Relaxed surfaces of MoRu3 (P-6m2)

Miller indices refer to the conventional cell with roughly a = 2.7 Å, c = 8.7 Å. A slab's termination, or an adsorbate's site, needn't be the most stable one. Unless it was free, the lattice is the bulk crystal's, which may come from another functional.

A (0001) slab (MoRu3), relaxed in RPBE with the first 2 atoms held:
4
Lattice="2.7589 0 0 -1.3795 2.3893 0 0 0 21.2163" pbc="T T F"
Ru 0 0 6.129
Ru 0 1.593 8.191
Mo 0 0 10.515
Ru 0 1.593 12.584

A (0001) slab with H added as an adsorbate (HMo4Ru12), relaxed in RPBE with the first 8 atoms held:
17
Lattice="5.5178 0 0 -2.7589 4.7786 0 0 0 21.2163" pbc="T T F"
Ru 0 0 6.129
Ru 2.759 0 6.129
Ru -1.379 2.389 6.129
Ru 1.379 2.389 6.129
Ru 0 1.593 8.191
Ru 2.759 1.593 8.191
Ru -1.379 3.982 8.191
Ru 1.379 3.982 8.191
Mo -1.379 2.389 10.451
Mo 1.379 2.391 10.537
Mo 0.001 4.778 10.537
Mo 2.758 4.778 10.537
Ru -0.056 1.625 12.622
Ru 2.814 1.625 12.622
Ru -1.379 3.918 12.622
Ru 1.379 3.982 12.605
H 1.379 0.796 13.526

A (0001) slab with H added as an adsorbate (HMo4Ru12), relaxed in RPBE with the first 8 atoms held:
17
Lattice="5.5178 0 0 -2.7589 4.7786 0 0 0 21.2163" pbc="T T F"
Ru 0 0 6.129
Ru 2.759 0 6.129
Ru -1.379 2.389 6.129
Ru 1.379 2.389 6.129
Ru 0 1.593 8.191
Ru 2.759 1.593 8.191
Ru -1.379 3.982 8.191
Ru 1.379 3.982 8.191
Mo -1.379 2.389 10.505
Mo 1.377 2.389 10.505
Mo -0.001 4.777 10.505
Mo 2.758 4.778 10.537
Ru 2.757 1.592 12.583
Ru -0.002 1.66 12.625
Ru -1.322 3.947 12.625
Ru 1.318 3.947 12.625
H 2.756 4.777 13.533

A (0001) slab with H added as an adsorbate (HMo4Ru12), relaxed in RPBE with the first 8 atoms held:
17
Lattice="5.5178 0 0 -2.7589 4.7786 0 0 0 21.2163" pbc="T T F"
Ru 0 1.593 6.208
Ru 2.759 1.593 6.208
Ru -1.379 3.982 6.208
Ru 1.379 3.982 6.208
Mo 0 0 8.283
Mo 2.759 0 8.283
Mo -1.379 2.389 8.283
Mo 1.379 2.389 8.283
Ru 0 1.593 10.627
Ru 2.759 1.593 10.627
Ru -1.379 3.982 10.583
Ru 1.379 3.982 10.627
Ru 2.768 0.005 12.68
Ru 5.509 0.005 12.68
Ru 1.379 2.389 12.656
Ru 4.138 2.379 12.68
H 4.138 0.796 13.759

A (0001) slab with H added as an adsorbate (HMo4Ru12), relaxed in RPBE with the first 8 atoms held:
17
Lattice="5.5178 0 0 -2.7589 4.7786 0 0 0 21.2163" pbc="T T F"
Ru 0 1.593 6.208
Ru 2.759 1.593 6.208
Ru -1.379 3.982 6.208
Ru 1.379 3.982 6.208
Mo 0 0 8.283
Mo 2.759 0 8.283
Mo -1.379 2.389 8.283
Mo 1.379 2.389 8.283
Ru 0 1.586 10.626
Ru 2.759 1.593 10.624
Ru -1.386 3.986 10.626
Ru 1.386 3.986 10.626
Ru 0 0 12.691
Ru -1.357 2.402 12.666
Ru 1.357 2.402 12.666
Ru 0 4.752 12.666
H 0 0 14.345

A (0001) slab with OH added as an adsorbate (HMo4ORu12), relaxed in RPBE with the first 8 atoms held:
18
Lattice="5.5178 0 0 -2.7589 4.7786 0 0 0 21.2163" pbc="T T F"
Ru 0 1.593 6.208
Ru 2.759 1.593 6.208
Ru -1.379 3.982 6.208
Ru 1.379 3.982 6.208
Mo 0 0 8.283
Mo 2.759 0 8.283
Mo -1.379 2.389 8.283
Mo 1.379 2.389 8.283
Ru 2.753 1.585 10.61
Ru -1.391 3.976 10.616
Ru 1.37 3.981 10.61
Ru -0.027 1.577 10.661
Ru 1.361 2.379 12.648
Ru -0.009 4.773 12.634
Ru 4.076 2.436 12.69
Ru 2.768 4.701 12.69
O 3.081 3.372 14.418
H -1.821 3.727 15.083

A (0001) slab with OH added as an adsorbate (HMo4ORu12), relaxed in RPBE with the first 8 atoms held:
18
Lattice="5.5178 0 0 -2.7589 4.7786 0 0 0 21.2163" pbc="T T F"
Ru 0 1.593 6.208
Ru 2.759 1.593 6.208
Ru -1.379 3.982 6.208
Ru 1.379 3.982 6.208
Mo 0 0 8.283
Mo 2.759 0 8.283
Mo -1.379 2.389 8.283
Mo 1.379 2.389 8.283
Ru 0.002 1.589 10.612
Ru 2.763 1.589 10.613
Ru -1.376 3.976 10.612
Ru 1.382 3.978 10.682
Ru -1.375 2.384 12.638
Ru 0.05 0.021 12.679
Ru 2.717 0.021 12.68
Ru 1.384 2.33 12.679
O 1.381 0.793 14.314
H 1.379 0.799 15.285

A (0001) slab with OH added as an adsorbate (HMo4ORu12), relaxed in RPBE with the first 8 atoms held:
18
Lattice="5.5178 0 0 -2.7589 4.7786 0 0 0 21.2163" pbc="T T F"
Ru 0 1.593 6.208
Ru 2.759 1.593 6.208
Ru -1.379 3.982 6.208
Ru 1.379 3.982 6.208
Mo 0 0 8.283
Mo 2.759 0 8.283
Mo -1.379 2.389 8.283
Mo 1.379 2.389 8.283
Ru 0 1.576 10.643
Ru 2.759 1.605 10.589
Ru -1.395 4.002 10.632
Ru 1.395 4.002 10.632
Ru -1.351 2.417 12.649
Ru 1.351 2.417 12.649
Ru 0 4.755 12.655
Ru 2.759 4.772 12.715
O 2.759 4.618 14.708
H 0 0.702 15.16
